Relaxed structures from a DFT study of these cases:
- the reaction O-H* + Ru(tmm)(CO)3 → O-Ru(CO)3(tmm·H)* (Ru(tmm)(CO)3 = tricarbonyl(trimethylenemethane)ruthenium) at a full inhibitor layer of (dimethylamino)trimethylsilane (bound by SiMe3(NMe2) + H* → SiC3H9* + C2H7N; 0.7 per nm²) on methylated amorphous SiO2 (a model of SiOCH), with 2.8 Si-CH3 and 1.4 OH per nm²
- the reaction Ru(tmm)(CO)3 → Ru(tmm)(CO)2* + CO (Ru(tmm)(CO)3 = tricarbonyl(trimethylenemethane)ruthenium) at a full inhibitor layer of (dimethylamino)trimethylsilane (bound by SiMe3(NMe2) + H* → SiC3H9* + C2H7N; 0.7 per nm²) on methylated amorphous SiO2 (a model of SiOCH), with 2.8 Si-CH3 and 1.4 OH per nm²
- tricarbonyl(trimethylenemethane)ruthenium adsorbed on a full inhibitor layer of (dimethylamino)trimethylsilane (bound by SiMe3(NMe2) + H* → SiC3H9* + C2H7N; 0.7 per nm²) on methylated amorphous SiO2 (a model of SiOCH), with 2.8 Si-CH3 and 1.4 OH per nm²

They can include metastable forms and reference structures, such as a clean host or a free molecule. Learned potentials proposed many of the starting structures, and made any amorphous part.

A slab (C14H34O59RuSi30), relaxed in r2SCAN+rVV10 with the first 34 atoms held:
138
Lattice="12.0481 0 0 -0.1842 12.0409 0 0 0 30" pbc="T T F"
H 6.495 8.504 6
H 1.397 2.37 6.221
H 5.891 4.253 6.189
H 11.44 11.547 6.235
O 0.269 11.591 6.618
O 0.771 2.226 6.933
O 8.161 3.645 7.092
H 10.633 4.226 7.212
Si 6.606 3.958 7.436
Si 6.571 8.685 7.449
Si 0.771 0.764 7.654
O 7.192 10.182 7.744
H 2.94 4.14 7.884
Si 9.444 3.98 8.027
O 5.941 2.668 8.148
O 7.549 7.546 8.092
O 5.076 8.57 8.086
O 2.237 0.405 8.21
O 6.488 5.182 8.481
O 9.145 0.083 8.704
O 11.695 0.874 8.784
O 9.067 5.368 8.81
O 3.884 10.753 8.875
O 9.703 2.679 8.951
Si 7.654 6.183 8.968
Si 7.948 10.878 9.001
Si 3.326 0.06 9.346
Si 10.2 1.178 9.301
Si 4.285 9.267 9.312
O 8.806 9.659 9.647
O 2.968 8.441 9.835
O 6.863 11.426 10.101
O 5.329 9.28 10.562
O 2.308 11.819 10.685
Si 3.016 4.299 9.331
O 3.012 5.894 9.468
O 4.473 1.164 9.663
Si 5.368 2.515 9.67
O 4.384 3.746 9.989
O 1.803 3.601 10.153
O 7.304 6.469 10.514
Si 2.85 7.023 10.582
O 6.539 2.63 10.809
O 10.326 1.086 10.904
Si 9.204 9.484 11.211
O 1.411 6.788 11.297
O 11.733 3.255 11.548
O 10.682 10.036 11.47
O 4.137 7.033 11.583
Si 1.304 3.316 11.67
O 9.023 7.97 11.718
Si 7.093 11.467 11.715
Si 10.471 2.328 11.933
O 9.046 3.154 11.87
Si 7.677 7.094 11.949
Si 4.972 8.4 11.917
Si 7.582 2.415 12.036
Si 2.007 0.3 12.13
O 7.93 0.848 12.061
O 8.177 10.352 12.096
O 1.979 1.932 12.215
O 0.314 11.849 12.332
O 6.412 7.967 12.518
O 1.693 4.572 12.649
O 5.866 11.262 12.747
Si 1.168 6.117 12.762
Si 11.432 10.619 12.775
O 3.979 9.249 12.867
O 8.007 5.959 13.023
O 0.289 9.372 13.263
O 2.736 11.62 13.26
O 10.762 1.814 13.422
O 11.712 6.118 13.377
O 7.081 2.764 13.539
H 9.23 3.889 13.748
O 1.936 7.181 13.741
Si 3.359 10.284 13.95
O 10.399 11.239 13.875
Si 1.134 8.491 14.324
Si 5.966 11.25 14.413
Si 10.322 0.695 14.51
O 9.196 4.296 14.624
Si 8.511 5.78 14.563
H 8.271 10.363 14.714
O 8.769 1.001 14.827
H 7.037 9.11 14.751
O 6.219 0.733 14.926
Si 7.379 1.864 14.907
Si 11.296 6.505 14.942
O 9.707 6.835 14.936
O 2.268 9.501 14.876
O 4.53 10.714 14.951
C 7.268 10.13 15.062
H 2.261 1.15 15.443
O 3.559 5.014 15.445
H 6.265 5.421 15.443
O 0.056 7.886 15.368
C 7.112 6.05 15.716
H 6.787 7.091 15.66
O 11.184 0.847 15.833
H 1.538 2.725 15.772
H 11.394 4.22 15.841
C 11.803 5.19 16.123
C 1.805 1.766 16.223
H 0.844 5.122 16.161
H 7.255 10.167 16.154
C 7.226 2.779 16.487
H 6.297 3.35 16.518
C 3.617 5.449 16.502
H 8.061 3.445 16.688
H 7.387 5.842 16.75
H 4.358 8.481 16.678
H 0.979 10.659 16.687
Si 0.323 0.929 16.978
H 2.575 1.954 16.976
H 11.457 5.434 17.131
H 1.959 8.09 17.099
H 7.176 2.034 17.285
C 0.556 11.237 17.51
C 4.558 8.193 17.704
H 11.721 10.708 17.875
H 11.447 2.929 18.113
C 2.212 7.811 18.111
H 5.564 8.371 18.065
Ru 3.743 6.176 18.271
H 1.298 11.246 18.313
C 11.67 1.899 18.4
C 3.478 8.208 18.641
H 10.743 1.44 18.753
C 5.395 5.35 18.756
H 1.377 7.689 18.791
C 2.603 4.897 19.115
O 6.39 4.899 19.1
H 0.319 1.936 19.239
O 1.898 4.162 19.639
C 3.784 7.677 19.933
H 4.772 7.843 20.345
H 2.983 7.556 20.651

A slab (C14H34O59RuSi30), relaxed in r2SCAN+rVV10 with the first 34 atoms held:
138
Lattice="12.0481 0 0 -0.1842 12.0409 0 0 0 30" pbc="T T F"
H 6.495 8.504 6
H 1.397 2.37 6.221
H 5.891 4.253 6.189
H 11.44 11.547 6.236
O 0.269 11.591 6.618
O 0.771 2.226 6.933
O 8.161 3.645 7.092
H 10.633 4.226 7.212
Si 6.606 3.958 7.436
Si 6.571 8.685 7.449
Si 0.771 0.764 7.654
O 7.192 10.182 7.744
H 2.94 4.14 7.884
Si 9.444 3.98 8.027
O 5.941 2.668 8.148
O 7.549 7.546 8.092
O 5.076 8.57 8.086
O 2.237 0.405 8.21
O 6.488 5.182 8.481
O 9.145 0.083 8.704
O 11.695 0.874 8.784
O 9.067 5.368 8.81
O 3.884 10.753 8.875
O 9.703 2.679 8.951
Si 7.654 6.183 8.968
Si 7.948 10.878 9.001
Si 3.326 0.06 9.346
Si 10.2 1.178 9.301
Si 4.285 9.267 9.312
O 8.806 9.659 9.647
O 2.968 8.441 9.835
O 6.863 11.426 10.101
O 5.329 9.28 10.562
O 2.308 11.819 10.685
Si 3.017 4.298 9.329
O 3.017 5.893 9.464
O 4.473 1.163 9.661
Si 5.366 2.514 9.669
O 4.384 3.745 9.99
O 1.802 3.6 10.148
O 7.307 6.464 10.517
Si 2.851 7.022 10.576
O 6.534 2.623 10.809
O 10.326 1.089 10.903
Si 9.204 9.483 11.213
O 1.407 6.79 11.28
O 11.726 3.268 11.535
O 10.679 10.036 11.484
O 4.136 7.03 11.581
Si 1.298 3.317 11.663
O 9.022 7.969 11.718
Si 7.093 11.466 11.715
Si 10.464 2.342 11.92
O 9.035 3.159 11.859
Si 4.97 8.399 11.917
Si 7.577 2.411 12.035
Si 7.679 7.091 11.952
Si 2.008 0.295 12.134
O 7.933 0.846 12.065
O 8.174 10.349 12.096
O 1.962 1.929 12.21
O 0.323 11.824 12.35
O 6.41 7.962 12.518
O 1.692 4.576 12.639
Si 1.161 6.123 12.745
O 5.865 11.261 12.746
Si 11.422 10.611 12.798
O 3.975 9.245 12.866
O 8.016 5.964 13.034
O 0.238 9.348 13.317
O 2.753 11.625 13.258
O 10.751 1.834 13.409
O 11.704 6.124 13.354
O 7.071 2.759 13.536
H 9.218 3.875 13.748
O 1.935 7.18 13.727
O 10.384 11.257 13.882
Si 3.356 10.283 13.951
Si 1.128 8.474 14.351
Si 5.967 11.244 14.411
Si 10.322 0.721 14.501
O 9.172 4.269 14.629
Si 8.513 5.765 14.575
H 7.072 9.115 14.732
H 8.282 10.389 14.717
O 8.772 1.023 14.849
O 6.221 0.725 14.928
Si 7.369 1.869 14.911
Si 11.315 6.455 14.94
O 2.255 9.509 14.87
O 9.727 6.793 14.964
O 4.537 10.692 14.951
C 7.282 10.135 15.057
H 6.235 5.481 15.431
O 0.085 7.817 15.398
H 11.518 4.106 15.635
C 7.113 6.058 15.721
H 6.84 7.115 15.684
O 11.245 0.916 15.786
C 11.841 5.068 16.032
H 4.158 7.865 16.008
H 0.883 5.061 16.124
H 7.263 10.16 16.15
H 2.985 6.463 16.175
C 7.196 2.788 16.488
H 6.28 3.38 16.504
C 3.707 7.116 16.648
H 8.042 3.435 16.699
H 7.359 5.823 16.757
H 0.561 10.476 16.784
H 11.428 5.188 17.035
H 10.899 10.106 17.005
H 1.808 1.315 17.285
H 7.117 2.043 17.283
Si 11.538 0.481 17.355
C 11.729 10.702 17.391
C 4.442 6.641 17.776
H 5.746 8.372 17.802
C 0.936 1.503 17.915
H 0.699 2.568 17.858
O 3.076 10.888 17.861
H 9.149 0.302 17.97
C 3.039 9.783 18.15
H 2.988 5.1 18.244
H 9.762 1.923 18.305
C 10.009 0.86 18.35
C 5.262 7.623 18.416
H -0.113 10.361 18.408
O 0.053 7.371 18.494
C 1.172 7.608 18.52
Ru 3.056 7.931 18.639
C 3.715 5.785 18.662
H 1.217 1.273 18.945
H 5.765 7.365 19.34
H 10.141 0.591 19.401
H 4.178 5.48 19.592
C 3.065 8.212 20.526
O 3.11 8.367 21.66

A slab (C14H34O59RuSi30), relaxed in r2SCAN+rVV10 with the first 34 atoms held:
138
Lattice="12.0481 0 0 -0.1842 12.0409 0 0 0 30" pbc="T T F"
H 6.495 8.504 6
H 1.397 2.37 6.221
H 5.891 4.253 6.189
H 11.44 11.547 6.235
O 0.269 11.591 6.618
O 0.771 2.226 6.933
O 8.161 3.645 7.092
H 10.633 4.226 7.212
Si 6.606 3.958 7.436
Si 6.571 8.685 7.449
Si 0.771 0.764 7.654
O 7.192 10.182 7.744
H 2.94 4.14 7.884
Si 9.444 3.98 8.027
O 5.941 2.668 8.148
O 7.549 7.546 8.092
O 5.076 8.57 8.086
O 2.237 0.405 8.21
O 6.488 5.182 8.481
O 9.145 0.083 8.704
O 11.695 0.874 8.784
O 9.067 5.368 8.81
O 3.884 10.753 8.875
O 9.703 2.679 8.951
Si 7.654 6.183 8.968
Si 7.948 10.878 9.001
Si 3.326 0.06 9.346
Si 10.2 1.178 9.301
Si 4.285 9.267 9.312
O 8.806 9.659 9.647
O 2.968 8.441 9.835
O 6.863 11.426 10.101
O 5.329 9.28 10.562
O 2.308 11.819 10.685
Si 3.018 4.3 9.329
O 3.026 5.895 9.466
O 4.474 1.162 9.662
Si 5.368 2.513 9.671
O 4.383 3.742 9.991
O 1.798 3.608 10.143
O 7.312 6.458 10.522
Si 2.852 7.024 10.577
O 6.532 2.624 10.818
O 10.325 1.088 10.902
Si 9.199 9.477 11.212
O 1.405 6.788 11.275
O 11.723 3.27 11.534
O 10.677 10.031 11.466
O 4.128 7.037 11.591
Si 1.295 3.323 11.658
O 9.017 7.965 11.725
Si 7.094 11.464 11.716
Si 10.466 2.337 11.921
O 9.037 3.157 11.864
Si 4.963 8.407 11.92
Si 7.58 2.408 12.041
Si 7.668 7.092 11.961
Si 2.001 0.305 12.127
O 7.938 0.843 12.06
O 8.175 10.347 12.099
O 1.961 1.937 12.203
O 0.313 11.835 12.325
O 6.404 7.973 12.515
O 1.691 4.577 12.638
Si 1.162 6.122 12.741
O 3.96 9.277 12.84
Si 11.432 10.607 12.77
O 5.869 11.266 12.753
O 7.984 5.978 13.064
O 0.273 9.35 13.26
O 2.735 11.644 13.263
O 10.761 1.818 13.405
O 11.707 6.127 13.353
O 7.089 2.743 13.551
H 9.24 3.892 13.708
O 1.935 7.18 13.721
Si 3.35 10.299 13.939
O 10.408 11.232 13.877
Si 1.136 8.484 14.32
Si 5.965 11.236 14.418
Si 10.345 0.697 14.493
O 9.214 4.274 14.596
Si 8.534 5.761 14.584
H 7.025 9.084 14.71
O 8.793 0.98 14.838
H 8.261 10.339 14.762
O 6.242 0.713 14.949
Si 7.403 1.843 14.916
Si 11.323 6.481 14.934
O 2.249 9.523 14.861
O 4.518 10.72 14.949
O 9.736 6.81 14.953
C 7.247 10.092 15.065
O 4.47 7.483 15.251
O 0.075 7.865 15.373
H 6.302 5.471 15.577
O 11.269 0.898 15.776
H 11.446 4.177 15.791
C 7.215 6.007 15.832
H 6.983 7.072 15.89
H 0.918 5.059 16.027
C 11.877 5.14 16.063
H 7.193 10.087 16.158
C 4.191 7.451 16.36
H 1.751 11.603 16.43
C 7.291 2.744 16.509
H 6.387 3.347 16.575
H 8.157 3.371 16.701
H 7.551 5.69 16.819
H 11.133 9.99 16.772
H 2.012 1.248 16.95
H 11.603 5.368 17.097
C 1.591 0.268 17.189
Si 11.784 0.346 17.248
H 1.715 9.158 17.243
H 7.232 1.98 17.289
C 10.842 10.71 17.542
H 9.75 10.77 17.542
H 3.892 10.223 17.62
H 1.823 11.991 18.148
Ru 3.779 7.444 18.227
C 1.85 8.599 18.158
H 11.647 2.561 18.323
C 3.02 5.691 18.301
O 2.543 4.652 18.369
C 11.211 1.579 18.518
H 10.123 1.685 18.499
H 0.993 8.035 18.506
C 3.983 9.654 18.538
H 11.151 10.302 18.508
C 5.524 6.961 18.829
C 2.811 9.063 19.107
O 6.562 6.704 19.239
H 4.799 9.928 19.197
H 11.501 1.279 19.528
C 3.046 8.185 20.212
H 2.215 7.619 20.612
H 3.84 8.423 20.908

A slab (C14H34O59RuSi30), relaxed in r2SCAN+rVV10 with the first 34 atoms held:
138
Lattice="12.0481 0 0 -0.1842 12.0409 0 0 0 30" pbc="T T F"
H 6.495 8.504 6
H 1.397 2.37 6.221
H 5.891 4.253 6.189
H 11.44 11.547 6.235
O 0.269 11.591 6.618
O 0.771 2.226 6.933
O 8.161 3.645 7.092
H 10.633 4.226 7.212
Si 6.606 3.958 7.436
Si 6.571 8.685 7.449
Si 0.771 0.764 7.654
O 7.192 10.182 7.744
H 2.94 4.14 7.884
Si 9.444 3.98 8.027
O 5.941 2.668 8.148
O 7.549 7.546 8.092
O 5.076 8.57 8.086
O 2.237 0.405 8.21
O 6.488 5.182 8.481
O 9.145 0.083 8.704
O 11.695 0.874 8.784
O 9.067 5.368 8.81
O 3.884 10.753 8.875
O 9.703 2.679 8.951
Si 7.654 6.183 8.968
Si 7.948 10.878 9.001
Si 3.326 0.06 9.346
Si 10.2 1.178 9.301
Si 4.285 9.267 9.312
O 8.806 9.659 9.647
O 2.968 8.441 9.835
O 6.863 11.426 10.101
O 5.329 9.28 10.562
O 2.308 11.819 10.685
Si 3.016 4.285 9.319
O 3.053 5.882 9.445
O 4.477 1.158 9.665
Si 5.363 2.516 9.663
O 4.369 3.733 9.994
O 1.793 3.56 10.103
Si 2.869 7.013 10.548
O 7.322 6.389 10.55
O 6.537 2.676 10.776
O 10.356 1.102 10.903
O 1.405 6.764 11.202
Si 9.178 9.468 11.211
O 10.666 9.976 11.498
Si 1.32 3.287 11.63
O 11.751 3.277 11.565
O 4.12 7.042 11.592
O 9.063 3.203 11.743
O 8.989 7.948 11.671
Si 7.101 11.502 11.73
Si 10.459 2.374 11.91
Si 4.966 8.407 11.92
O 7.929 0.902 11.984
Si 7.617 2.481 11.966
Si 7.674 7.047 11.988
Si 1.957 0.265 12.116
O 8.176 10.368 12.102
O 1.94 1.894 12.205
O 0.278 11.777 12.309
O 6.4 7.952 12.509
O 1.808 4.545 12.563
Si 1.21 6.064 12.647
O 3.983 9.307 12.838
Si 11.4 10.566 12.803
O 5.93 11.326 12.85
O 11.752 5.976 13.228
O 8.047 6.064 13.211
O 2.641 11.576 13.263
O 10.698 1.839 13.411
O 0.173 9.298 13.386
O 7.139 2.86 13.468
O 1.939 7.132 13.649
O 10.395 11.233 13.898
Si 3.29 10.257 13.951
H 9.946 8.353 14.074
H 8.305 8.954 14.145
Si 1.089 8.357 14.339
Si 10.217 0.691 14.443
Si 5.841 11.444 14.509
O 8.625 0.875 14.624
C 9.018 8.308 14.645
Si 8.527 6.525 14.738
Si 7.386 1.937 14.807
O 6.075 0.974 14.925
Si 11.525 6.044 14.867
O 2.223 9.403 14.86
O 4.619 7.784 14.996
O 4.398 10.84 14.952
O 9.96 5.788 15.11
O 0.064 7.55 15.331
H 8.048 10.665 15.424
H 1.855 0.26 15.473
H 0.066 3.748 15.456
H 1.495 4.789 15.553
H 9.23 8.725 15.63
H 6.782 9.433 15.567
C 6.992 10.501 15.593
C 0.424 4.736 15.757
O 10.936 0.946 15.852
O 7.497 6.083 15.857
C 5.129 7.279 15.876
H 7.609 3.998 16.155
C 7.735 2.926 16.315
O 4.58 3.711 16.346
H 11.505 10.063 16.311
C 1.663 0.712 16.448
H 1.849 1.785 16.351
H 8.777 2.756 16.597
H 6.741 10.86 16.597
C 5.155 4.644 16.652
H 0.281 4.835 16.836
Si 11.971 0.385 17.01
H 2.403 0.305 17.142
H 7.106 2.601 17.146
Ru 5.977 6.281 17.247
C 11.458 10.607 17.257
H 9.467 7.3 17.441
H 9.375 5.543 17.648
H 10.459 10.449 17.672
H 0.133 10.15 17.937
H 7.599 8.658 17.96
C 9.196 6.502 18.128
H 11.718 2.415 18.391
C 4.571 6.549 18.437
C 7.091 7.847 18.468
C 11.581 1.344 18.558
C 7.793 6.63 18.629
H 10.546 1.183 18.871
H 7.658 4.529 19.007
H 9.847 6.579 19.006
C 7.127 5.471 19.069
O 3.704 6.737 19.163
H 6.348 8.155 19.194
H 0.182 1.05 19.386
H 6.363 5.525 19.834

A slab (C14H34O59RuSi30), relaxed in r2SCAN+rVV10 with the first 34 atoms held:
138
Lattice="12.0481 0 0 -0.1842 12.0409 0 0 0 30" pbc="T T F"
H 6.495 8.504 6
H 1.397 2.37 6.221
H 5.891 4.253 6.189
H 11.44 11.547 6.235
O 0.269 11.591 6.618
O 0.771 2.226 6.933
O 8.161 3.645 7.092
H 10.633 4.226 7.212
Si 6.606 3.958 7.436
Si 6.571 8.685 7.449
Si 0.771 0.764 7.654
O 7.192 10.182 7.744
H 2.94 4.14 7.884
Si 9.444 3.98 8.027
O 5.941 2.668 8.148
O 7.549 7.546 8.092
O 5.076 8.57 8.086
O 2.237 0.405 8.21
O 6.488 5.182 8.481
O 9.145 0.083 8.704
O 11.695 0.874 8.784
O 9.067 5.368 8.81
O 3.884 10.753 8.875
O 9.703 2.679 8.951
Si 7.654 6.183 8.968
Si 7.948 10.878 9.001
Si 3.326 0.06 9.346
Si 10.2 1.178 9.301
Si 4.285 9.267 9.312
O 8.806 9.659 9.647
O 2.968 8.441 9.835
O 6.863 11.426 10.101
O 5.329 9.28 10.562
O 2.308 11.819 10.685
Si 3.015 4.285 9.318
O 3.052 5.882 9.445
O 4.477 1.158 9.665
Si 5.363 2.516 9.663
O 4.369 3.733 9.994
O 1.792 3.56 10.102
O 7.322 6.389 10.55
Si 2.869 7.013 10.547
O 6.536 2.677 10.776
O 10.355 1.102 10.903
O 1.405 6.764 11.201
Si 9.177 9.468 11.211
O 10.666 9.976 11.498
Si 1.319 3.287 11.629
O 11.75 3.278 11.564
O 4.12 7.042 11.591
O 9.062 3.204 11.742
O 8.988 7.949 11.672
Si 7.101 11.502 11.73
Si 10.458 2.375 11.909
Si 4.965 8.408 11.92
O 7.927 0.903 11.984
Si 7.617 2.482 11.966
Si 7.673 7.047 11.988
Si 1.957 0.265 12.116
O 8.177 10.369 12.102
O 1.94 1.894 12.204
O 0.277 11.777 12.308
O 6.399 7.952 12.509
O 1.809 4.545 12.562
Si 1.21 6.064 12.646
O 3.982 9.307 12.837
Si 11.4 10.566 12.802
O 5.93 11.323 12.849
O 11.753 5.974 13.228
O 8.046 6.061 13.208
O 2.639 11.576 13.265
O 10.697 1.84 13.41
O 0.172 9.299 13.387
O 7.14 2.861 13.469
O 1.939 7.132 13.649
O 10.394 11.233 13.898
Si 3.289 10.257 13.952
H 9.938 8.356 14.083
H 8.291 8.945 14.147
Si 1.088 8.357 14.339
Si 10.215 0.692 14.441
Si 5.84 11.443 14.508
O 8.624 0.875 14.622
C 9.007 8.303 14.649
Si 8.526 6.518 14.737
Si 7.384 1.936 14.806
O 6.073 0.975 14.921
Si 11.526 6.043 14.866
O 2.223 9.402 14.86
O 4.624 7.79 14.999
O 4.398 10.838 14.951
O 9.961 5.785 15.108
O 0.063 7.55 15.33
H 8.05 10.661 15.414
H 1.798 0.128 15.547
H 0.076 3.747 15.458
H 1.499 4.797 15.56
H 9.211 8.719 15.637
H 6.777 9.44 15.582
C 6.994 10.506 15.594
O 10.937 0.95 15.849
C 0.427 4.738 15.759
O 7.499 6.068 15.855
C 5.133 7.276 15.874
H 7.618 3.993 16.16
C 7.731 2.919 16.318
O 4.573 3.706 16.319
H 11.374 10.007 16.348
C 1.619 0.553 16.536
H 1.883 1.612 16.485
H 8.769 2.737 16.609
C 5.15 4.636 16.634
H 6.755 10.878 16.597
H 0.279 4.837 16.837
Si 11.895 0.328 17.041
H 7.091 2.599 17.143
H 2.313 0.066 17.227
Ru 5.975 6.267 17.241
C 11.268 10.573 17.276
H 9.469 7.291 17.448
H 9.374 5.532 17.64
H 10.228 10.475 17.6
H 7.597 8.641 17.962
H -0.148 10.095 18.029
C 9.194 6.487 18.128
H 11.705 2.369 18.418
C 4.567 6.528 18.428
C 7.087 7.829 18.467
C 11.507 1.306 18.579
C 7.791 6.612 18.627
H 10.456 1.199 18.859
H 7.657 4.51 18.995
H 9.843 6.555 19.008
C 7.125 5.451 19.061
O 3.691 6.716 19.143
H 6.344 8.136 19.193
H 0.066 0.978 19.426
H 6.36 5.5 19.826

A slab (C7H28O56Si30), relaxed in r2SCAN+rVV10 with the first 34 atoms held:
121
Lattice="12.0481 0 0 -0.1842 12.0409 0 0 0 27.5" pbc="T T F"
H 6.495 8.504 6
H 1.397 2.37 6.221
H 5.891 4.253 6.189
H 11.44 11.547 6.235
O 0.269 11.591 6.618
O 0.771 2.226 6.933
O 8.161 3.645 7.092
H 10.633 4.226 7.212
Si 6.606 3.958 7.436
Si 6.571 8.685 7.449
Si 0.771 0.764 7.654
O 7.192 10.182 7.743
H 2.94 4.14 7.884
Si 9.444 3.98 8.027
O 5.941 2.668 8.148
O 7.549 7.546 8.092
O 5.076 8.57 8.086
O 2.237 0.405 8.21
O 6.488 5.182 8.481
O 9.145 0.083 8.704
O 11.695 0.874 8.784
O 9.067 5.368 8.81
O 3.884 10.753 8.875
O 9.703 2.679 8.951
Si 7.654 6.183 8.968
Si 7.948 10.878 9
Si 3.326 0.06 9.347
Si 10.2 1.178 9.301
Si 4.285 9.267 9.312
O 8.806 9.659 9.647
O 2.968 8.441 9.835
O 6.863 11.426 10.101
O 5.329 9.28 10.562
O 2.308 11.819 10.685
Si 3.017 4.298 9.33
O 3.013 5.893 9.469
O 4.473 1.164 9.662
Si 5.367 2.514 9.67
O 4.386 3.746 9.99
O 1.805 3.598 10.15
O 7.306 6.461 10.517
Si 2.848 7.024 10.58
O 6.534 2.622 10.814
O 10.326 1.089 10.903
Si 9.202 9.48 11.212
O 1.406 6.793 11.289
O 11.726 3.268 11.534
O 10.681 10.025 11.476
O 4.132 7.033 11.584
Si 1.297 3.317 11.664
O 9.02 7.966 11.718
Si 7.094 11.467 11.715
Si 10.466 2.34 11.922
O 9.038 3.159 11.864
Si 4.968 8.401 11.918
Si 7.581 2.409 12.038
Si 7.675 7.091 11.952
Si 2.004 0.295 12.132
O 7.94 0.845 12.064
O 8.174 10.348 12.097
O 1.961 1.929 12.212
O 0.316 11.827 12.335
O 6.408 7.963 12.516
O 1.687 4.575 12.643
O 5.864 11.271 12.744
Si 1.158 6.121 12.752
Si 11.428 10.605 12.784
O 3.978 9.251 12.868
O 8.005 5.968 13.04
O 0.259 9.352 13.3
O 2.737 11.62 13.26
O 10.76 1.828 13.41
O 11.7 6.126 13.362
O 7.083 2.752 13.544
O 1.932 7.174 13.737
H 9.208 3.889 13.759
O 10.39 11.243 13.871
Si 3.355 10.284 13.955
Si 1.134 8.477 14.348
Si 5.966 11.245 14.41
Si 10.338 0.706 14.495
O 9.161 4.283 14.639
Si 8.502 5.78 14.582
H 7.091 9.117 14.636
H 8.279 10.405 14.771
O 6.239 0.721 14.94
O 8.791 1.01 14.852
Si 7.391 1.859 14.914
Si 11.306 6.475 14.943
O 2.262 9.503 14.878
O 4.529 10.717 14.95
O 9.717 6.81 14.964
C 7.267 10.114 15.041
H 6.224 5.504 15.433
O 0.07 7.846 15.393
H 11.436 4.154 15.747
C 7.103 6.075 15.734
H 6.839 7.134 15.712
O 11.27 0.884 15.778
H 0.877 5.059 16.086
C 11.834 5.117 16.066
H 7.189 10.06 16.13
C 7.245 2.774 16.498
H 6.367 3.42 16.508
H 8.127 3.367 16.724
H 10.947 9.928 16.68
H 1.612 11.434 16.664
H 7.354 5.817 16.763
H 11.497 5.312 17.087
H 1.892 1.064 17.229
Si 11.608 0.254 17.273
H 7.109 2.027 17.284
H 9.502 10.739 17.287
C 1.406 0.1 17.4
C 10.582 10.641 17.424
H 9.854 1.541 18.448
H 11.364 2.452 18.374
H 10.751 10.202 18.411
H 1.523 11.786 18.389
C 10.94 1.457 18.528
H 11.177 1.146 19.549

A slab (C14H34O59RuSi30), relaxed in r2SCAN+rVV10 with the first 34 atoms held:
138
Lattice="12.0481 0 0 -0.1842 12.0409 0 0 0 30" pbc="T T F"
H 6.495 8.504 6
H 1.397 2.37 6.221
H 5.891 4.253 6.189
H 11.44 11.547 6.235
O 0.269 11.591 6.618
O 0.771 2.226 6.933
O 8.161 3.645 7.092
H 10.633 4.226 7.212
Si 6.606 3.958 7.436
Si 6.571 8.685 7.449
Si 0.771 0.764 7.654
O 7.192 10.182 7.744
H 2.94 4.14 7.884
Si 9.444 3.98 8.027
O 5.941 2.668 8.148
O 7.549 7.546 8.092
O 5.076 8.57 8.086
O 2.237 0.405 8.21
O 6.488 5.182 8.481
O 9.145 0.083 8.704
O 11.695 0.874 8.784
O 9.067 5.368 8.81
O 3.884 10.753 8.875
O 9.703 2.679 8.951
Si 7.654 6.183 8.968
Si 7.948 10.878 9.001
Si 3.326 0.06 9.346
Si 10.2 1.178 9.301
Si 4.285 9.267 9.312
O 8.806 9.659 9.647
O 2.968 8.441 9.835
O 6.863 11.426 10.101
O 5.329 9.28 10.562
O 2.308 11.819 10.685
Si 3.019 4.298 9.329
O 3.015 5.894 9.469
O 4.471 1.164 9.661
Si 5.365 2.514 9.667
O 4.389 3.751 9.983
O 1.807 3.594 10.145
O 7.319 6.453 10.521
Si 2.842 7.024 10.579
O 6.544 2.62 10.792
O 10.329 1.088 10.906
Si 9.201 9.489 11.215
O 1.394 6.792 11.275
O 11.725 3.267 11.527
O 10.667 10.061 11.499
O 4.124 7.037 11.59
Si 1.295 3.315 11.658
O 9.03 7.971 11.717
Si 7.086 11.47 11.711
O 9.039 3.161 11.844
Si 10.464 2.344 11.922
Si 4.979 8.394 11.915
Si 7.584 2.414 12.019
Si 7.693 7.084 11.954
Si 2.018 0.295 12.139
O 7.93 0.845 12.071
O 8.157 10.344 12.094
O 1.951 1.926 12.209
O 0.34 11.817 12.379
O 6.417 7.95 12.507
O 1.677 4.581 12.629
Si 1.148 6.128 12.743
O 5.845 11.267 12.731
Si 11.407 10.628 12.82
O 4.022 9.254 12.891
O 8.022 5.974 13.055
O 0.201 9.354 13.345
O 2.788 11.634 13.256
O 10.747 1.856 13.423
C 4.344 3.693 13.446
O 11.699 6.121 13.368
O 7.076 2.782 13.511
O 1.925 7.192 13.711
H 9.207 3.899 13.826
O 10.367 11.295 13.889
Si 3.368 10.285 13.952
O 4.389 4.433 14.295
Si 1.12 8.477 14.353
H 7.151 9.15 14.413
Si 5.992 11.251 14.388
Si 10.305 0.755 14.525
Si 8.497 5.809 14.61
O 9.104 4.29 14.703
H 8.311 10.432 14.713
O 2.262 9.509 14.842
O 6.223 0.734 14.88
O 8.756 1.078 14.873
Si 7.343 1.909 14.899
C 7.304 10.093 14.939
Si 11.321 6.46 14.959
O 9.737 6.813 14.972
O 4.555 10.702 14.984
O 0.098 7.818 15.416
H 6.199 5.688 15.487
H 6.934 7.274 15.716
O 11.199 0.923 15.838
H 11.424 4.13 15.75
C 7.121 6.198 15.759
H 7.22 9.904 16.008
H 0.885 5.009 16.063
C 11.843 5.086 16.063
H 6.176 3.546 16.251
C 7.026 2.883 16.416
H 7.879 3.469 16.742
H 7.37 5.949 16.792
O 3.717 1.942 16.938
H 11.215 10.125 17.031
C 3.958 0.823 17.06
H 11.53 5.285 17.09
H 9.506 10.559 17.075
H 6.738 2.193 17.208
Ru 4.279 11.071 17.38
Si 11.095 0.514 17.451
C 2.595 10.246 17.49
C 10.477 10.747 17.541
H 7.191 11.232 17.518
H 6.136 8.889 17.609
H 1.496 0.411 17.7
H 8.784 1.318 17.844
O 1.611 9.72 17.774
H 0.88 1.997 18.149
H 9.959 2.61 18.11
C 6.364 11.546 18.141
C 0.684 0.924 18.21
C 9.768 1.543 18.252
C 5.379 9.314 18.259
H 6.642 0.493 18.576
H 10.416 10.403 18.576
H 4.742 8.601 18.766
C 5.615 10.579 18.871
H 0.716 0.632 19.262
H 9.733 1.349 19.327
C 4.447 11.144 19.506
H 4.703 0.102 19.919
H 3.767 10.479 20.026
